Relaxed surfaces of C3Hf4N2Ta2 (R-3m)

Miller indices refer to the conventional cell with roughly a = 3.2 Å, c = 46.8 Å. A slab's termination, or an adsorbate's site, needn't be the most stable one. Unless it was free, the lattice is the bulk crystal's, which may come from another functional.

A (0 1 -1 11) slab (15 C, 20 Hf, 10 N and 10 Ta atoms), relaxed in r2SCAN:
55
Lattice="3.1967 0 0 1.5983 18.6016 0 0 0 24.8333" pbc="T T F"
N 3.197 8.287 7.645
C 3.198 11.587 7.589
C 3.197 5.061 7.708
Hf 1.599 9.931 7.717
Ta 1.6 13.012 7.739
Hf 1.599 6.676 7.777
N 3.197 1.784 7.855
Hf 1.598 3.424 7.862
C 1.598 17.098 7.941
Hf 1.598 0.136 8.022
Ta 3.196 15.618 8.2
N 1.599 6.76 9.892
C 1.599 10.014 9.905
Ta 3.198 11.525 9.886
C 1.598 3.507 10.035
Hf 3.197 5.093 10.047
Hf 3.198 8.424 9.965
N 1.598 0.253 10.148
Hf 3.197 1.907 10.174
C 3.196 15.592 10.326
Hf 1.598 17.2 10.302
Ta 1.597 14.055 10.444
Ta 1.6 10.012 12.115
C 3.197 8.495 12.217
N 3.198 5.234 12.277
Hf 1.599 6.884 12.253
C 3.197 1.984 12.417
Hf 1.598 3.582 12.353
Hf 1.598 0.387 12.481
C 1.598 14.075 12.617
Hf 3.196 15.686 12.58
N 1.597 17.336 12.556
Ta 3.195 12.558 12.718
Ta 3.198 8.515 14.389
Hf 3.197 5.37 14.531
C 1.599 6.978 14.507
Hf 3.196 2.062 14.66
N 1.598 3.715 14.685
C 1.598 0.461 14.798
Hf 1.598 17.477 14.786
Ta 1.597 11.045 14.947
C 3.196 12.556 14.928
Hf 1.597 14.146 14.868
N 3.196 15.81 14.941
Ta 1.599 6.952 16.633
Hf 1.598 3.832 16.812
C 3.197 5.472 16.892
Hf 1.598 0.544 16.971
N 3.197 2.184 16.978
Ta 3.195 9.558 17.094
Hf 3.196 12.639 17.117
Hf 3.196 15.894 17.056
C 1.598 17.509 17.125
C 1.597 10.982 17.244
N 1.598 14.283 17.188

A (01-18) slab (15 C, 20 Hf, 10 N and 10 Ta atoms), relaxed in r2SCAN:
55
Lattice="3.1967 0 0 0 17.2477 0 0 0 27.7169" pbc="T T F"
C 1.598 15.366 7.8
Ta 0 16.708 7.874
Hf 0 13.777 8.196
N 1.598 12.162 8.349
Hf 0 10.613 8.688
C 1.598 9.017 8.813
Hf 0 7.434 9.172
N 1.598 5.816 9.359
Hf 0 4.233 9.727
C 1.598 2.634 9.865
Ta 1.598 15.673 10.104
Ta 0 1.153 10.181
C 0 14.179 10.37
Hf 1.598 12.631 10.627
N 0 10.977 10.792
Hf 1.598 9.358 11.131
C 0 7.788 11.318
Hf 1.598 6.229 11.656
N 0 4.584 11.821
Hf 1.598 2.948 12.17
C 0 1.358 12.367
Ta 0 14.495 12.545
Ta 1.598 17.12 12.675
C 1.598 13.011 12.853
Hf 0 11.428 13.103
N 1.598 9.787 13.337
Hf 0 8.158 13.594
C 1.598 6.583 13.858
Hf 0 5.009 14.123
N 1.598 3.38 14.38
Hf 0 1.738 14.614
C 1.598 0.156 14.864
Ta 1.598 13.294 15.042
Ta 0 15.919 15.172
C 0 11.809 15.349
Hf 1.598 10.218 15.547
N 0 8.582 15.896
Hf 1.598 6.937 16.061
C 0 5.379 16.399
Hf 1.598 3.809 16.586
N 0 2.19 16.925
Hf 1.598 0.536 17.089
C 0 16.235 17.347
Ta 0 12.013 17.535
Ta 1.598 14.741 17.613
C 1.598 10.533 17.852
Hf 0 8.934 17.99
N 1.598 7.351 18.358
Hf 0 5.732 18.545
C 1.598 4.15 18.904
Hf 0 2.553 19.029
N 1.598 1.005 19.368
Hf 0 16.638 19.521
Ta 0 13.706 19.843
C 1.598 15.048 19.917
